Relaxed structures from a DFT study of H2S adsorbed on bare TiN(111), ending in Ti

They can include metastable forms and reference structures, such as a clean host or a free molecule. Learned potentials proposed many of the starting structures, and made any amorphous part.

A slab (H2N36O12STi48, net moment 7.4 μB), relaxed in r2SCAN+rVV10 with the first 48 atoms held:
99
Lattice="10.3475 0 0 -5.1737 8.9612 0 0 0 25" pbc="T T F"
O 1.725 0 5
O 6.898 0 5
O -0.862 1.494 5
O 4.311 1.494 5
O 1.725 2.987 5
O 6.898 2.987 5
O -0.862 4.481 5
O 4.311 4.481 5
O -3.449 5.974 5
O 1.725 5.974 5
O -0.862 7.468 5
O 4.311 7.468 5
Ti 3.449 0 5.95
Ti 8.623 0 5.95
Ti 0.862 1.494 5.95
Ti 6.036 1.494 5.95
Ti -1.725 2.987 5.95
Ti 3.449 2.987 5.95
Ti 0.862 4.481 5.95
Ti 6.036 4.481 5.95
Ti -1.725 5.974 5.95
Ti 3.449 5.974 5.95
Ti -4.311 7.468 5.95
Ti 0.862 7.468 5.95
N 0 0 7.17
N 5.174 0 7.17
N 2.587 1.494 7.17
N 7.761 1.494 7.17
N 0 2.987 7.17
N 5.174 2.987 7.17
N -2.587 4.481 7.17
N 2.587 4.481 7.17
N 0 5.974 7.17
N 5.174 5.974 7.17
N -2.587 7.468 7.17
N 2.587 7.468 7.17
Ti 1.725 0 8.389
Ti 6.898 0 8.389
Ti -0.862 1.494 8.389
Ti 4.311 1.494 8.389
Ti 1.725 2.987 8.389
Ti 6.898 2.987 8.389
Ti -0.862 4.481 8.389
Ti 4.311 4.481 8.389
Ti -3.449 5.974 8.389
Ti 1.725 5.974 8.389
Ti -0.862 7.468 8.389
Ti 4.311 7.468 8.389
N 3.449 0.003 9.627
N 8.621 0.004 9.628
N 0.864 1.496 9.629
N 6.037 1.498 9.628
N -1.72 2.99 9.629
N 3.452 2.992 9.631
N 0.864 4.483 9.63
N 6.038 4.484 9.63
N -1.721 5.976 9.631
N 3.452 5.978 9.629
N -4.309 7.471 9.628
N 0.864 7.47 9.629
Ti 10.346 0 10.845
Ti 5.176 0.002 10.863
Ti 2.582 1.499 10.87
Ti 7.761 1.495 10.869
Ti 0.004 2.987 10.873
Ti 5.173 2.987 10.872
Ti -2.585 4.478 10.865
Ti 2.59 4.484 10.866
Ti -0.001 5.976 10.871
Ti 5.177 5.978 10.874
Ti -2.591 7.465 10.869
Ti 2.587 7.47 10.869
N 1.722 0.004 12.082
N 6.901 0.004 12.079
N -0.859 1.492 12.085
N 4.313 1.497 12.083
N 1.736 3.001 12.082
N 6.901 2.993 12.092
N -0.861 4.487 12.087
N 4.312 4.483 12.087
N -3.439 5.969 12.084
N 1.726 5.979 12.092
N -0.862 7.474 12.082
N 4.313 7.48 12.085
Ti 3.461 0.008 13.205
Ti 8.63 0.012 13.19
Ti 0.871 1.499 13.224
Ti 6.041 1.493 13.214
Ti -1.717 2.994 13.214
Ti 3.454 2.99 13.212
Ti 0.868 4.479 13.212
Ti 6.043 4.5 13.212
Ti -1.719 5.99 13.213
Ti 3.456 5.985 13.212
Ti -4.306 7.481 13.224
Ti 0.866 7.491 13.213
S 0.805 0.006 15.163
H 10.132 0.011 16.072
H 1.733 0.009 16.175

A slab (H2N36O12STi48, net moment 6.3 μB), relaxed in r2SCAN+rVV10 with the first 48 atoms held:
99
Lattice="10.3475 0 0 -5.1737 8.9612 0 0 0 25" pbc="T T F"
O 1.725 0 5
O 6.898 0 5
O -0.862 1.494 5
O 4.311 1.494 5
O 1.725 2.987 5
O 6.898 2.987 5
O -0.862 4.481 5
O 4.311 4.481 5
O -3.449 5.974 5
O 1.725 5.974 5
O -0.862 7.468 5
O 4.311 7.468 5
Ti 3.449 0 5.95
Ti 8.623 0 5.95
Ti 0.862 1.494 5.95
Ti 6.036 1.494 5.95
Ti -1.725 2.987 5.95
Ti 3.449 2.987 5.95
Ti 0.862 4.481 5.95
Ti 6.036 4.481 5.95
Ti -1.725 5.974 5.95
Ti 3.449 5.974 5.95
Ti -4.311 7.468 5.95
Ti 0.862 7.468 5.95
N 0 0 7.17
N 5.174 0 7.17
N 2.587 1.494 7.17
N 7.761 1.494 7.17
N 0 2.987 7.17
N 5.174 2.987 7.17
N -2.587 4.481 7.17
N 2.587 4.481 7.17
N 0 5.974 7.17
N 5.174 5.974 7.17
N -2.587 7.468 7.17
N 2.587 7.468 7.17
Ti 1.725 0 8.389
Ti 6.898 0 8.389
Ti -0.862 1.494 8.389
Ti 4.311 1.494 8.389
Ti 1.725 2.987 8.389
Ti 6.898 2.987 8.389
Ti -0.862 4.481 8.389
Ti 4.311 4.481 8.389
Ti -3.449 5.974 8.389
Ti 1.725 5.974 8.389
Ti -0.862 7.468 8.389
Ti 4.311 7.468 8.389
N 3.451 0.001 9.631
N 8.625 0.004 9.626
N 0.865 1.494 9.624
N 6.035 1.496 9.628
N -1.724 2.989 9.628
N 3.45 2.991 9.627
N 0.866 4.484 9.628
N 6.039 4.486 9.627
N -1.724 5.979 9.63
N 3.453 5.979 9.629
N -4.307 7.471 9.63
N 0.862 7.471 9.627
Ti 5.168 0 10.868
Ti 2.589 1.493 10.86
Ti 7.762 1.489 10.868
Ti 0.005 2.981 10.865
Ti 5.172 2.995 10.871
Ti -2.582 4.483 10.864
Ti 2.592 4.481 10.871
Ti -0.002 5.974 10.864
Ti 5.177 5.98 10.866
Ti -2.584 7.465 10.88
Ti 2.583 7.476 10.868
Ti -5.172 8.959 10.859
N 1.725 0.008 12.096
N 6.888 0.006 12.079
N 4.326 1.511 12.081
N 9.477 1.498 12.073
N 1.734 3.001 12.074
N 6.902 2.994 12.081
N -0.85 4.467 12.075
N 4.319 4.496 12.08
N 1.726 5.979 12.082
N 6.902 5.965 12.096
N -0.848 7.466 12.096
N 4.297 7.471 12.078
Ti 3.434 0.007 13.234
Ti 8.652 0.009 13.199
Ti 0.857 1.521 13.195
Ti 6.048 1.501 13.205
Ti -1.715 3.003 13.204
Ti 3.445 2.976 13.202
Ti 0.857 4.491 13.206
Ti 6.023 4.474 13.206
Ti -1.729 6.006 13.222
Ti 3.459 5.98 13.205
Ti -4.295 7.492 13.235
Ti 0.895 7.484 13.206
H 10.329 0.028 14.182
H 2.582 1.531 14.185
S -2.547 7.406 14.942

A slab (H2N36O12STi48, net moment 5.2 μB), relaxed in rev-vdW-DF2 with the first 48 atoms held:
99
Lattice="10.362 0 0 -5.181 8.9737 0 0 0 25.035" pbc="T T F"
O 1.727 0 5.007
O 6.908 0 5.007
O -0.863 1.496 5.007
O 4.317 1.496 5.007
O 1.727 2.991 5.007
O 6.908 2.991 5.007
O -0.863 4.487 5.007
O 4.317 4.487 5.007
O -3.454 5.982 5.007
O 1.727 5.982 5.007
O -0.863 7.479 5.007
O 4.317 7.479 5.007
Ti 3.454 0 5.958
Ti 8.635 0 5.958
Ti 0.863 1.496 5.958
Ti 6.045 1.496 5.958
Ti -1.727 2.991 5.958
Ti 3.454 2.991 5.958
Ti 0.863 4.487 5.958
Ti 6.045 4.487 5.958
Ti -1.727 5.982 5.958
Ti 3.454 5.982 5.958
Ti -4.317 7.479 5.958
Ti 0.863 7.479 5.958
N 0 0 7.18
N 5.181 0 7.18
N 2.591 1.496 7.18
N 7.772 1.496 7.18
N 0 2.991 7.18
N 5.181 2.991 7.18
N -2.591 4.487 7.18
N 2.591 4.487 7.18
N 0 5.982 7.18
N 5.181 5.982 7.18
N -2.591 7.479 7.18
N 2.591 7.479 7.18
Ti 1.727 0 8.401
Ti 6.908 0 8.401
Ti -0.863 1.496 8.401
Ti 4.317 1.496 8.401
Ti 1.727 2.991 8.401
Ti 6.908 2.991 8.401
Ti -0.863 4.487 8.401
Ti 4.317 4.487 8.401
Ti -3.454 5.982 8.401
Ti 1.727 5.982 8.401
Ti -0.863 7.479 8.401
Ti 4.317 7.479 8.401
N 3.457 0.004 9.642
N 8.639 0.002 9.64
N 0.865 1.498 9.641
N 6.046 1.498 9.641
N -1.724 2.993 9.641
N 3.457 2.995 9.64
N 0.865 4.49 9.64
N 6.047 4.49 9.64
N -1.728 5.985 9.639
N 3.452 5.986 9.638
N -4.315 7.481 9.641
N 0.865 7.482 9.64
Ti 0.004 0.001 10.884
Ti 5.18 0.001 10.885
Ti 2.594 1.499 10.879
Ti 7.774 1.494 10.878
Ti -0.002 2.993 10.884
Ti 5.185 2.994 10.884
Ti 2.591 4.49 10.881
Ti 7.77 4.483 10.883
Ti -0.001 5.984 10.876
Ti 5.178 5.983 10.861
Ti -2.593 7.484 10.885
Ti 2.59 7.478 10.882
N 1.738 0.014 12.11
N 6.91 0.005 12.114
N -0.861 1.499 12.113
N 4.319 1.5 12.113
N 1.729 2.994 12.114
N 6.919 2.985 12.111
N -0.863 4.491 12.111
N 4.318 4.497 12.111
N -3.457 5.986 12.098
N 1.726 5.986 12.107
N -0.863 7.481 12.111
N 4.319 7.477 12.111
Ti 3.462 0.005 13.219
Ti 8.638 0.007 13.219
Ti 0.87 1.498 13.218
Ti 6.051 1.509 13.218
Ti -1.719 3 13.219
Ti 3.457 3.001 13.218
Ti 0.869 4.501 13.217
Ti 6.049 4.502 13.23
Ti -1.72 5.989 13.215
Ti 3.46 5.991 13.203
Ti -4.311 7.478 13.231
Ti 0.869 7.481 13.218
S 5.912 5.988 15.172
H 4.852 5.989 16.061
H 6.814 5.99 16.224

A slab (H2N36O12STi48, net moment 4.8 μB), relaxed in vdW-DF2 with the first 48 atoms held:
99
Lattice="10.6041 0 0 -5.3021 9.1834 0 0 0 25.62" pbc="T T F"
O 1.768 0 5.124
O 7.069 0 5.124
O -0.883 1.531 5.124
O 4.418 1.531 5.124
O 1.768 3.061 5.124
O 7.069 3.061 5.124
O -0.883 4.592 5.124
O 4.418 4.592 5.124
O -3.535 6.122 5.124
O 1.768 6.122 5.124
O -0.883 7.653 5.124
O 4.418 7.653 5.124
Ti 3.534 0 6.098
Ti 8.837 0 6.098
Ti 0.883 1.531 6.098
Ti 6.186 1.531 6.098
Ti -1.768 3.061 6.098
Ti 3.534 3.061 6.098
Ti 0.883 4.592 6.098
Ti 6.186 4.592 6.098
Ti -1.768 6.122 6.098
Ti 3.534 6.122 6.098
Ti -4.418 7.653 6.098
Ti 0.883 7.653 6.098
N 0 0 7.348
N 5.302 0 7.348
N 2.651 1.531 7.348
N 7.953 1.531 7.348
N 0 3.061 7.348
N 5.302 3.061 7.348
N -2.651 4.592 7.348
N 2.651 4.592 7.348
N 0 6.122 7.348
N 5.302 6.122 7.348
N -2.651 7.653 7.348
N 2.651 7.653 7.348
Ti 1.768 0 8.597
Ti 7.069 0 8.597
Ti -0.883 1.531 8.597
Ti 4.418 1.531 8.597
Ti 1.768 3.061 8.597
Ti 7.069 3.061 8.597
Ti -0.883 4.592 8.597
Ti 4.418 4.592 8.597
Ti -3.535 6.122 8.597
Ti 1.768 6.122 8.597
Ti -0.883 7.653 8.597
Ti 4.418 7.653 8.597
N 3.537 0.003 9.864
N 8.841 0.002 9.862
N 0.884 1.531 9.863
N 6.187 1.534 9.863
N -1.765 3.063 9.863
N 3.538 3.064 9.862
N 0.885 4.593 9.861
N 6.187 4.596 9.864
N -1.769 6.125 9.861
N 3.535 6.125 9.861
N -4.417 7.654 9.865
N 0.885 7.656 9.86
Ti 5.301 0.001 11.134
Ti 2.655 1.534 11.129
Ti 7.956 1.528 11.128
Ti -0.002 3.061 11.134
Ti 5.306 3.066 11.137
Ti 2.65 4.592 11.128
Ti 7.948 4.588 11.138
Ti 0.002 6.123 11.123
Ti 5.302 6.122 11.121
Ti -2.656 7.658 11.139
Ti 2.65 7.654 11.129
Ti -5.299 9.18 11.138
N 1.777 0.012 12.391
N 7.071 0.005 12.395
N -0.882 1.533 12.394
N 4.42 1.534 12.393
N 1.769 3.062 12.394
N 7.079 3.055 12.393
N -0.883 4.593 12.388
N 4.42 4.601 12.396
N 1.764 6.125 12.383
N 7.066 6.125 12.391
N -0.882 7.657 12.388
N 4.421 7.65 12.397
Ti 3.543 0.004 13.526
Ti 8.839 0.006 13.525
Ti 0.89 1.529 13.524
Ti 6.192 1.546 13.524
Ti -1.759 3.069 13.525
Ti 3.538 3.071 13.524
Ti 0.889 4.604 13.523
Ti -1.747 6.129 13.515
Ti 3.525 6.13 13.498
Ti 0.888 7.656 13.525
Ti 6.194 4.598 13.56
Ti -4.408 7.66 13.561
S 6.12 6.128 15.564
H 5.087 6.13 16.47
H 7.047 6.131 16.588

A slab (H2N36O12STi48, net moment 6.1 μB), relaxed in RPBE with the first 48 atoms held:
99
Lattice="10.4686 0 0 -5.2343 9.066 0 0 0 25.2925" pbc="T T F"
O 1.745 0 5.059
O 6.979 0 5.059
O -0.872 1.512 5.059
O 4.361 1.512 5.059
O 1.745 3.022 5.059
O 6.979 3.022 5.059
O -0.872 4.533 5.059
O 4.361 4.533 5.059
O -3.489 6.044 5.059
O 1.745 6.044 5.059
O -0.872 7.555 5.059
O 4.361 7.555 5.059
Ti 3.489 0 6.02
Ti 8.724 0 6.02
Ti 0.872 1.512 6.02
Ti 6.107 1.512 6.02
Ti -1.745 3.022 6.02
Ti 3.489 3.022 6.02
Ti 0.872 4.533 6.02
Ti 6.107 4.533 6.02
Ti -1.745 6.044 6.02
Ti 3.489 6.044 6.02
Ti -4.361 7.555 6.02
Ti 0.872 7.555 6.02
N 0 0 7.254
N 5.234 0 7.254
N 2.617 1.512 7.254
N 7.852 1.512 7.254
N 0 3.022 7.254
N 5.234 3.022 7.254
N -2.617 4.533 7.254
N 2.617 4.533 7.254
N 0 6.044 7.254
N 5.234 6.044 7.254
N -2.617 7.555 7.254
N 2.617 7.555 7.254
Ti 1.745 0 8.487
Ti 6.979 0 8.487
Ti -0.872 1.512 8.487
Ti 4.361 1.512 8.487
Ti 1.745 3.022 8.487
Ti 6.979 3.022 8.487
Ti -0.872 4.533 8.487
Ti 4.361 4.533 8.487
Ti -3.489 6.044 8.487
Ti 1.745 6.044 8.487
Ti -0.872 7.555 8.487
Ti 4.361 7.555 8.487
N 3.492 0.004 9.741
N 8.728 0.003 9.74
N 0.874 1.513 9.741
N 6.109 1.514 9.741
N -1.742 3.024 9.741
N 3.493 3.025 9.739
N 0.874 4.535 9.739
N 6.109 4.537 9.74
N -1.745 6.047 9.738
N 3.488 6.048 9.738
N -4.36 7.557 9.741
N 0.874 7.559 9.739
Ti 0.004 -0.001 11
Ti 5.233 0.001 10.997
Ti 2.62 1.514 10.992
Ti 7.854 1.51 10.992
Ti -0.002 3.023 10.997
Ti 5.238 3.026 10.999
Ti 2.617 4.536 10.993
Ti 7.848 4.529 10.997
Ti 0.002 6.046 10.987
Ti 5.233 6.045 10.975
Ti -2.621 7.561 10.999
Ti 2.617 7.556 10.993
N 1.755 0.012 12.236
N 6.981 0.006 12.239
N -0.87 1.515 12.238
N 4.364 1.515 12.238
N 1.747 3.025 12.238
N 6.989 3.019 12.238
N -0.871 4.537 12.232
N 4.364 4.544 12.237
N -3.491 6.048 12.228
N 1.744 6.048 12.227
N -0.871 7.559 12.233
N 4.365 7.554 12.237
Ti 0.879 4.55 13.35
Ti -1.731 6.052 13.343
Ti 3.492 6.054 13.329
Ti 3.497 0.005 13.352
Ti 8.727 0.008 13.352
Ti 0.879 1.513 13.352
Ti 6.114 1.526 13.352
Ti -1.737 3.033 13.352
Ti 3.493 3.032 13.351
Ti 6.112 4.553 13.373
Ti -4.353 7.552 13.374
Ti 0.878 7.558 13.351
S 6.03 6.05 15.356
H 4.999 6.052 16.271
H 6.956 6.053 16.385

A slab (H2N36O12STi48, net moment 3.1 μB), relaxed in rev-vdW-DF2 with the first 48 atoms held:
99
Lattice="10.362 0 0 -5.181 8.9737 0 0 0 25.035" pbc="T T F"
O 1.727 0 5.007
O 6.908 0 5.007
O -0.863 1.496 5.007
O 4.317 1.496 5.007
O 1.727 2.991 5.007
O 6.908 2.991 5.007
O -0.863 4.487 5.007
O 4.317 4.487 5.007
O -3.454 5.982 5.007
O 1.727 5.982 5.007
O -0.863 7.479 5.007
O 4.317 7.479 5.007
Ti 3.454 0 5.958
Ti 8.635 0 5.958
Ti 0.863 1.496 5.958
Ti 6.045 1.496 5.958
Ti -1.727 2.991 5.958
Ti 3.454 2.991 5.958
Ti 0.863 4.487 5.958
Ti 6.045 4.487 5.958
Ti -1.727 5.982 5.958
Ti 3.454 5.982 5.958
Ti -4.317 7.479 5.958
Ti 0.863 7.479 5.958
N 0 0 7.18
N 5.181 0 7.18
N 2.591 1.496 7.18
N 7.772 1.496 7.18
N 0 2.991 7.18
N 5.181 2.991 7.18
N -2.591 4.487 7.18
N 2.591 4.487 7.18
N 0 5.982 7.18
N 5.181 5.982 7.18
N -2.591 7.479 7.18
N 2.591 7.479 7.18
Ti 1.727 0 8.401
Ti 6.908 0 8.401
Ti -0.863 1.496 8.401
Ti 4.317 1.496 8.401
Ti 1.727 2.991 8.401
Ti 6.908 2.991 8.401
Ti -0.863 4.487 8.401
Ti 4.317 4.487 8.401
Ti -3.454 5.982 8.401
Ti 1.727 5.982 8.401
Ti -0.863 7.479 8.401
Ti 4.317 7.479 8.401
N 3.455 0 9.642
N 8.636 0.002 9.639
N 0.867 1.495 9.636
N 6.043 1.5 9.64
N -1.726 2.992 9.639
N 3.455 2.994 9.639
N 0.866 4.488 9.638
N 6.048 4.494 9.639
N -1.727 5.987 9.641
N 3.456 5.989 9.64
N -4.312 7.481 9.641
N 0.861 7.481 9.639
Ti 5.177 0.006 10.878
Ti 2.594 1.494 10.873
Ti 7.769 1.493 10.88
Ti 0.007 2.981 10.875
Ti 5.182 3 10.882
Ti -2.584 4.487 10.877
Ti 2.596 4.49 10.882
Ti -0.001 5.979 10.877
Ti 5.18 5.99 10.878
Ti -2.587 7.474 10.894
Ti 2.583 7.484 10.879
Ti -5.18 8.971 10.873
N 1.729 0.004 12.111
N 6.895 0.004 12.109
N 4.335 1.512 12.107
N 9.488 1.504 12.101
N 1.733 3.007 12.101
N 6.91 2.997 12.108
N -0.85 4.471 12.099
N 4.327 4.502 12.11
N 1.727 5.987 12.109
N 6.909 5.976 12.115
N -0.852 7.477 12.115
N 4.301 7.475 12.106
Ti 3.433 0.008 13.248
Ti 8.668 0.008 13.203
Ti 0.866 1.506 13.209
Ti 6.056 1.503 13.209
Ti -1.723 3.013 13.206
Ti 3.444 2.974 13.206
Ti 0.854 4.499 13.206
Ti 6.041 4.486 13.212
Ti -1.736 6.013 13.242
Ti 3.456 5.984 13.209
Ti -4.303 7.508 13.25
Ti 0.882 7.486 13.212
H 10.34 0.029 14.212
H 2.586 1.535 14.214
S -2.537 7.398 14.967

A slab (H2N36O12STi48, net moment 2.4 μB), relaxed in vdW-DF2 with the first 48 atoms held:
99
Lattice="10.6041 0 0 -5.3021 9.1834 0 0 0 25.62" pbc="T T F"
O 1.768 0 5.124
O 7.069 0 5.124
O -0.883 1.531 5.124
O 4.418 1.531 5.124
O 1.768 3.061 5.124
O 7.069 3.061 5.124
O -0.883 4.592 5.124
O 4.418 4.592 5.124
O -3.535 6.122 5.124
O 1.768 6.122 5.124
O -0.883 7.653 5.124
O 4.418 7.653 5.124
Ti 3.534 0 6.098
Ti 8.837 0 6.098
Ti 0.883 1.531 6.098
Ti 6.186 1.531 6.098
Ti -1.768 3.061 6.098
Ti 3.534 3.061 6.098
Ti 0.883 4.592 6.098
Ti 6.186 4.592 6.098
Ti -1.768 6.122 6.098
Ti 3.534 6.122 6.098
Ti -4.418 7.653 6.098
Ti 0.883 7.653 6.098
N 0 0 7.348
N 5.302 0 7.348
N 2.651 1.531 7.348
N 7.953 1.531 7.348
N 0 3.061 7.348
N 5.302 3.061 7.348
N -2.651 4.592 7.348
N 2.651 4.592 7.348
N 0 6.122 7.348
N 5.302 6.122 7.348
N -2.651 7.653 7.348
N 2.651 7.653 7.348
Ti 1.768 0 8.597
Ti 7.069 0 8.597
Ti -0.883 1.531 8.597
Ti 4.418 1.531 8.597
Ti 1.768 3.061 8.597
Ti 7.069 3.061 8.597
Ti -0.883 4.592 8.597
Ti 4.418 4.592 8.597
Ti -3.535 6.122 8.597
Ti 1.768 6.122 8.597
Ti -0.883 7.653 8.597
Ti 4.418 7.653 8.597
N 8.839 0.002 9.86
N 0.887 1.529 9.859
N 6.184 1.533 9.861
N -1.766 3.063 9.86
N 3.535 3.062 9.861
N 0.885 4.594 9.859
N 6.188 4.598 9.861
N -1.768 6.128 9.865
N 3.537 6.127 9.861
N -4.413 7.655 9.866
N 0.881 7.655 9.86
N -1.767 9.182 9.867
Ti 5.297 0.006 11.128
Ti 2.655 1.526 11.123
Ti 7.953 1.528 11.13
Ti 0.007 3.049 11.125
Ti 5.301 3.068 11.131
Ti -2.645 4.595 11.128
Ti 2.654 4.592 11.132
Ti -0.005 6.12 11.129
Ti 5.3 6.131 11.127
Ti 2.645 7.659 11.128
Ti -5.3 9.178 11.123
Ti -2.648 7.647 11.157
N 1.77 0.002 12.4
N 7.057 0.004 12.388
N 4.436 1.548 12.389
N 9.708 1.539 12.383
N 1.773 3.078 12.382
N 7.071 3.066 12.387
N -0.87 4.575 12.376
N 4.426 4.605 12.388
N 1.768 6.126 12.388
N 7.072 6.114 12.404
N -0.873 7.65 12.405
N 4.399 7.65 12.388
Ti 8.867 0.007 13.511
Ti 6.198 1.535 13.513
Ti 0.88 1.551 13.515
Ti 3.525 3.045 13.514
Ti -1.765 3.09 13.51
Ti 0.867 4.609 13.51
Ti 6.177 4.585 13.513
Ti 3.538 6.121 13.513
Ti 0.908 7.661 13.513
Ti 3.522 0.01 13.568
Ti -1.773 6.145 13.572
Ti -4.412 7.676 13.571
H 10.576 0.037 14.501
H 2.642 1.578 14.503
S -2.602 7.578 15.303

A slab (H2N36O12STi48, net moment 4.5 μB), relaxed in RPBE with the first 48 atoms held:
99
Lattice="10.4686 0 0 -5.2343 9.066 0 0 0 25.2925" pbc="T T F"
O 1.745 0 5.059
O 6.979 0 5.059
O -0.872 1.512 5.059
O 4.361 1.512 5.059
O 1.745 3.022 5.059
O 6.979 3.022 5.059
O -0.872 4.533 5.059
O 4.361 4.533 5.059
O -3.489 6.044 5.059
O 1.745 6.044 5.059
O -0.872 7.555 5.059
O 4.361 7.555 5.059
Ti 3.489 0 6.02
Ti 8.724 0 6.02
Ti 0.872 1.512 6.02
Ti 6.107 1.512 6.02
Ti -1.745 3.022 6.02
Ti 3.489 3.022 6.02
Ti 0.872 4.533 6.02
Ti 6.107 4.533 6.02
Ti -1.745 6.044 6.02
Ti 3.489 6.044 6.02
Ti -4.361 7.555 6.02
Ti 0.872 7.555 6.02
N 0 0 7.254
N 5.234 0 7.254
N 2.617 1.512 7.254
N 7.852 1.512 7.254
N 0 3.022 7.254
N 5.234 3.022 7.254
N -2.617 4.533 7.254
N 2.617 4.533 7.254
N 0 6.044 7.254
N 5.234 6.044 7.254
N -2.617 7.555 7.254
N 2.617 7.555 7.254
Ti 1.745 0 8.487
Ti 6.979 0 8.487
Ti -0.872 1.512 8.487
Ti 4.361 1.512 8.487
Ti 1.745 3.022 8.487
Ti 6.979 3.022 8.487
Ti -0.872 4.533 8.487
Ti 4.361 4.533 8.487
Ti -3.489 6.044 8.487
Ti 1.745 6.044 8.487
Ti -0.872 7.555 8.487
Ti 4.361 7.555 8.487
N 3.491 0.001 9.742
N 8.726 0.003 9.738
N 0.876 1.511 9.736
N 6.105 1.515 9.739
N -1.743 3.024 9.738
N 3.491 3.025 9.738
N 0.875 4.535 9.738
N 6.11 4.54 9.739
N -1.744 6.049 9.742
N 3.492 6.05 9.739
N -4.357 7.558 9.741
N 0.871 7.558 9.738
Ti 5.229 0.005 10.992
Ti 2.621 1.509 10.986
Ti 7.85 1.508 10.994
Ti 0.007 3.013 10.989
Ti 5.234 3.031 10.996
Ti -2.61 4.534 10.991
Ti 2.623 4.535 10.996
Ti -0.002 6.041 10.991
Ti 5.235 6.052 10.992
Ti -2.614 7.551 11.007
Ti 2.611 7.562 10.993
Ti -5.233 9.063 10.985
N 1.747 0.006 12.238
N 6.967 0.004 12.232
N 4.379 1.528 12.232
N 9.587 1.52 12.224
N 1.751 3.038 12.223
N 6.982 3.028 12.231
N -0.859 4.519 12.225
N 4.371 4.548 12.232
N 1.746 6.049 12.231
N 6.981 6.037 12.243
N -0.859 7.555 12.244
N 4.346 7.553 12.23
Ti 8.761 0.01 13.336
Ti 0.874 1.525 13.339
Ti 6.121 1.518 13.343
Ti -1.74 3.043 13.339
Ti 3.478 3.004 13.34
Ti 0.865 4.547 13.34
Ti 6.099 4.529 13.345
Ti 3.494 6.045 13.343
Ti 0.898 7.566 13.345
Ti 3.466 0.007 13.382
Ti -1.755 6.081 13.376
Ti -4.344 7.588 13.384
H 10.444 0.032 14.352
H 2.613 1.555 14.354
S -2.567 7.477 15.12
